Relaxed structures from a DFT study of trifluoroacetylacetone (enol) adsorbed on Si(100)-(2×1), with one Cl on each dimer atom

They can include metastable forms and reference structures, such as a clean host or a free molecule. Learned potentials proposed many of the starting structures, and made any amorphous part.

A slab (C5Cl8F3H21O2Si56), relaxed in r2SCAN+rVV10 with the first 32 atoms held:
95
Lattice="10.8715 0 0 0 10.8715 0 0 0 32" pbc="T T F"
H 0.805 0.805 5.004
H 6.24 0.804 5
H 1.913 1.913 5.004
H 7.35 1.914 5
H 3.523 3.523 5.004
H 8.958 3.522 5
H 4.63 4.63 5.004
H 10.068 4.632 5
H 0.804 6.24 5
H 6.241 6.241 5.004
H 7.348 7.348 5.004
H 1.914 7.35 5
H 3.522 8.958 5
H 8.959 8.959 5.004
H 4.632 10.068 5
H 10.066 10.066 5.004
Si 0 0 5.927
Si 5.436 0 5.927
Si 2.718 2.718 5.927
Si 8.154 2.718 5.927
Si 0 5.436 5.927
Si 5.436 5.436 5.927
Si 2.718 8.154 5.927
Si 8.154 8.154 5.927
Si 4.077 1.359 7.286
Si 9.513 1.359 7.286
Si 1.359 4.077 7.286
Si 6.795 4.077 7.286
Si 4.077 6.795 7.286
Si 9.513 6.795 7.286
Si 1.359 9.513 7.286
Si 6.795 9.513 7.286
Si 8.133 0.021 8.644
Si 5.459 2.695 8.642
Si 10.851 2.739 8.644
Si 8.176 5.414 8.641
Si 2.696 5.457 8.642
Si 0.021 8.133 8.643
Si 5.415 8.176 8.643
Si 2.74 10.85 8.642
Si 1.358 1.355 9.923
Si 4.077 4.075 9.92
Si 6.798 6.795 9.921
Si 9.513 9.513 9.925
Si 6.796 1.358 10.078
Si 9.511 4.076 10.076
Si 1.358 6.795 10.076
Si 4.077 9.515 10.077
Si 2.719 2.713 11.242
Si 5.439 5.434 11.237
Si 8.155 8.153 11.247
Si 0.001 10.87 11.25
Si 5.437 0 11.476
Si 8.156 2.715 11.476
Si 10.869 5.436 11.471
Si 2.715 8.158 11.471
Si 9.58 1.292 12.732
Si 4.011 1.423 12.729
Si 1.419 4.006 12.713
Si 6.729 4.141 12.722
Si 4.146 6.734 12.709
Si 9.45 6.862 12.728
Si 6.863 9.448 12.729
Si 1.292 9.575 12.732
Si 2.215 0.501 13.943
Si 0.506 2.216 13.944
Si 4.926 3.23 13.932
Si 3.216 4.939 13.908
Si 7.649 5.939 13.932
Si 5.939 7.647 13.934
Si 8.66 10.364 13.945
Si 10.372 8.65 13.956
Cl 2.706 5.446 15.838
Cl 2.716 0.002 15.877
Cl 0.021 2.727 15.878
Cl 5.403 2.765 15.886
Cl 8.142 5.442 15.87
Cl 5.432 8.113 15.874
Cl 10.868 8.143 15.884
Cl 8.152 10.868 15.876
H 5.746 5.599 17.875
F 10.409 5.244 18.073
O 3.895 7.365 18.687
H 2.9 7.579 18.682
O 1.411 7.145 18.785
C 5.362 5.535 18.898
C 3.986 6.08 18.922
C 1.593 5.934 19.014
C 2.854 5.313 19.13
H 5.39 4.498 19.222
C 0.318 5.085 19.152
F 0.576 3.774 19.28
H 2.939 4.253 19.308
H 6.019 6.143 19.521
F 10.485 5.471 20.226

A slab (C5Cl8F3H21O2Si56), relaxed in r2SCAN+rVV10 with the first 32 atoms held:
95
Lattice="10.8715 0 0 0 10.8715 0 0 0 32" pbc="T T F"
H 0.805 0.805 5.004
H 6.24 0.804 5
H 1.913 1.913 5.004
H 7.35 1.914 5
H 3.523 3.523 5.004
H 8.958 3.522 5
H 4.63 4.63 5.004
H 10.068 4.632 5
H 0.804 6.24 5
H 6.241 6.241 5.004
H 7.348 7.348 5.004
H 1.914 7.35 5
H 3.522 8.958 5
H 8.959 8.959 5.004
H 4.632 10.068 5
H 10.066 10.066 5.004
Si 0 0 5.927
Si 5.436 0 5.927
Si 2.718 2.718 5.927
Si 8.154 2.718 5.927
Si 0 5.436 5.927
Si 5.436 5.436 5.927
Si 2.718 8.154 5.927
Si 8.154 8.154 5.927
Si 4.077 1.359 7.286
Si 9.513 1.359 7.286
Si 1.359 4.077 7.286
Si 6.795 4.077 7.286
Si 4.077 6.795 7.286
Si 9.513 6.795 7.286
Si 1.359 9.513 7.286
Si 6.795 9.513 7.286
Si 8.133 0.022 8.643
Si 5.458 2.696 8.641
Si 10.851 2.739 8.644
Si 8.177 5.413 8.643
Si 2.696 5.458 8.642
Si 0.022 8.132 8.642
Si 5.414 8.176 8.642
Si 2.738 10.851 8.644
Si 1.357 1.359 9.927
Si 4.075 4.074 9.919
Si 6.796 6.795 9.92
Si 9.515 9.514 9.922
Si 6.795 1.36 10.076
Si 9.514 4.076 10.078
Si 1.358 6.795 10.076
Si 4.076 9.514 10.076
Si 2.718 2.718 11.247
Si 5.435 5.433 11.237
Si 8.157 8.153 11.241
Si 10.87 0 11.251
Si 5.435 0.002 11.472
Si 8.156 2.715 11.475
Si 0.001 5.436 11.475
Si 2.714 8.156 11.472
Si 9.575 1.291 12.735
Si 4.011 1.423 12.727
Si 1.424 4.012 12.729
Si 6.73 4.142 12.719
Si 4.14 6.728 12.713
Si 9.449 6.862 12.724
Si 6.866 9.453 12.716
Si 1.293 9.578 12.732
Si 2.216 0.504 13.946
Si 0.503 2.215 13.943
Si 4.935 3.222 13.934
Si 3.227 4.933 13.934
Si 7.648 5.941 13.929
Si 5.94 7.652 13.91
Si 10.366 8.657 13.943
Si 8.652 10.367 13.952
Cl 5.429 8.14 15.846
Cl 2.718 0.017 15.882
Cl 0.002 2.716 15.876
Cl 5.431 2.727 15.87
Cl 2.748 5.431 15.879
Cl 8.118 5.461 15.875
Cl 10.86 8.153 15.877
Cl 8.134 10.827 15.886
H 5.554 5.102 17.871
F 5.331 0.476 18.122
O 7.292 6.921 18.818
H 7.521 7.912 18.835
C 5.43 5.481 18.89
O 7.103 9.408 18.926
C 5.992 6.849 18.96
H 4.374 5.465 19.146
C 5.229 7.992 19.115
C 5.876 9.245 19.058
F 3.717 10.294 19.113
C 5.039 10.532 19.145
H 4.158 7.921 19.218
H 5.987 4.812 19.548
F 5.308 0.317 20.283

A slab (C5Cl8F3H21O2Si56), relaxed in r2SCAN+rVV10 with the first 32 atoms held:
95
Lattice="10.8715 0 0 0 10.8715 0 0 0 32" pbc="T T F"
H 0.805 0.805 5.004
H 6.24 0.804 5
H 1.913 1.913 5.004
H 7.35 1.914 5
H 3.523 3.523 5.004
H 8.958 3.522 5
H 4.63 4.63 5.004
H 10.068 4.632 5
H 0.804 6.24 5
H 6.241 6.241 5.004
H 7.348 7.348 5.004
H 1.914 7.35 5
H 3.522 8.958 5
H 8.959 8.959 5.004
H 4.632 10.068 5
H 10.066 10.066 5.004
Si 0 0 5.927
Si 5.436 0 5.927
Si 2.718 2.718 5.927
Si 8.154 2.718 5.927
Si 0 5.436 5.927
Si 5.436 5.436 5.927
Si 2.718 8.154 5.927
Si 8.154 8.154 5.927
Si 4.077 1.359 7.286
Si 9.513 1.359 7.286
Si 1.359 4.077 7.286
Si 6.795 4.077 7.286
Si 4.077 6.795 7.286
Si 9.513 6.795 7.286
Si 1.359 9.513 7.286
Si 6.795 9.513 7.286
Si 8.133 0.022 8.644
Si 5.458 2.696 8.643
Si 10.85 2.74 8.643
Si 8.176 5.414 8.642
Si 2.696 5.458 8.643
Si 0.021 8.133 8.643
Si 5.415 8.176 8.643
Si 2.74 10.85 8.642
Si 1.359 1.358 9.921
Si 4.078 4.077 9.922
Si 6.798 6.796 9.921
Si 9.513 9.513 9.925
Si 6.796 1.36 10.078
Si 9.511 4.077 10.076
Si 1.358 6.796 10.077
Si 4.077 9.514 10.076
Si 0.001 0.002 11.248
Si 2.719 2.715 11.241
Si 5.439 5.436 11.241
Si 8.154 8.154 11.247
Si 5.437 0 11.474
Si 8.155 2.719 11.476
Si 10.868 5.438 11.473
Si 2.717 8.157 11.471
Si 9.578 1.294 12.73
Si 4.011 1.423 12.725
Si 1.421 4.01 12.716
Si 6.73 4.144 12.726
Si 4.147 6.735 12.715
Si 9.446 6.86 12.73
Si 6.86 9.447 12.727
Si 1.293 9.578 12.728
Si 2.217 0.502 13.942
Si 0.509 2.215 13.938
Si 4.929 3.225 13.932
Si 3.221 4.936 13.913
Si 7.646 5.942 13.942
Si 5.935 7.654 13.943
Si 10.368 8.658 13.943
Si 8.656 10.369 13.942
Cl 2.723 5.448 15.847
Cl 2.713 0.008 15.88
Cl 0.028 2.718 15.881
Cl 5.405 2.751 15.879
Cl 8.133 5.444 15.88
Cl 5.44 8.14 15.876
Cl 0.001 8.169 15.877
Cl 8.155 10.87 15.874
H 3.019 2.837 17.95
F 1.893 8.305 18.566
F 3.817 9.299 18.575
O 4.936 4.474 18.83
H 5.29 5.423 18.835
C 2.909 3.28 18.944
O 5.053 6.981 18.915
C 3.636 4.57 18.978
C 3.817 6.966 19.041
C 3.023 5.8 19.113
C 3.106 8.329 19.148
H 1.853 3.408 19.163
H 1.951 5.864 19.213
H 3.356 2.581 19.654
F 2.925 8.654 20.441

A slab (C5Cl8F3H21O2Si56), relaxed in r2SCAN+rVV10 with the first 32 atoms held:
95
Lattice="10.8715 0 0 0 10.8715 0 0 0 32" pbc="T T F"
H 0.805 0.805 5.004
H 6.24 0.804 5
H 1.913 1.913 5.004
H 7.35 1.914 5
H 3.523 3.523 5.004
H 8.958 3.522 5
H 4.63 4.63 5.004
H 10.068 4.632 5
H 0.804 6.24 5
H 6.241 6.241 5.004
H 7.348 7.348 5.004
H 1.914 7.35 5
H 3.522 8.958 5
H 8.959 8.959 5.004
H 4.632 10.068 5
H 10.066 10.066 5.004
Si 0 0 5.927
Si 5.436 0 5.927
Si 2.718 2.718 5.927
Si 8.154 2.718 5.927
Si 0 5.436 5.927
Si 5.436 5.436 5.927
Si 2.718 8.154 5.927
Si 8.154 8.154 5.927
Si 4.077 1.359 7.286
Si 9.513 1.359 7.286
Si 1.359 4.077 7.286
Si 6.795 4.077 7.286
Si 4.077 6.795 7.286
Si 9.513 6.795 7.286
Si 1.359 9.513 7.286
Si 6.795 9.513 7.286
Si 8.132 0.022 8.642
Si 5.458 2.696 8.644
Si 10.85 2.74 8.641
Si 8.176 5.414 8.643
Si 2.697 5.457 8.643
Si 0.022 8.132 8.643
Si 5.415 8.175 8.642
Si 2.74 10.85 8.643
Si 1.36 1.361 9.92
Si 4.077 4.077 9.924
Si 6.793 6.794 9.922
Si 9.511 9.512 9.921
Si 6.795 1.359 10.078
Si 9.513 4.075 10.076
Si 1.36 6.793 10.076
Si 4.079 9.512 10.076
Si -0.001 0.002 11.239
Si 2.718 2.718 11.245
Si 5.437 5.436 11.248
Si 8.15 8.154 11.242
Si 5.437 -0.001 11.475
Si 8.153 2.719 11.476
Si 0.002 5.431 11.472
Si 2.722 8.15 11.47
Si 9.58 1.293 12.724
Si 4.013 1.424 12.724
Si 1.425 4.01 12.729
Si 6.73 4.143 12.73
Si 4.142 6.727 12.729
Si 9.443 6.855 12.716
Si 6.858 9.444 12.729
Si 1.299 9.579 12.711
Si 2.218 0.497 13.933
Si 0.508 2.207 13.938
Si 4.931 3.221 13.94
Si 3.219 4.932 13.946
Si 7.652 5.94 13.944
Si 5.937 7.649 13.946
Si 10.373 8.653 13.912
Si 8.663 10.362 13.931
Cl 10.87 8.153 15.85
Cl 0.02 2.691 15.88
Cl 5.431 2.715 15.872
Cl 2.72 5.426 15.878
Cl 8.168 5.449 15.876
Cl 5.433 8.149 15.878
Cl 2.705 10.849 15.863
Cl 8.191 10.841 15.882
H 10.848 0.033 17.908
F 0.025 5.069 18.04
H 2.475 7.744 18.698
O 2.368 9.239 18.66
H 1.371 0.675 18.8
O 2.057 6.801 18.791
C 0.577 10.804 18.819
C 1.15 9.425 18.865
C 0.795 7.055 19.025
C 0.271 8.308 19.103
C 10.829 5.802 19.163
H 10.089 8.453 19.28
F 9.541 6.085 19.392
H 10.779 0.106 19.663
F 0.4 5.038 20.173
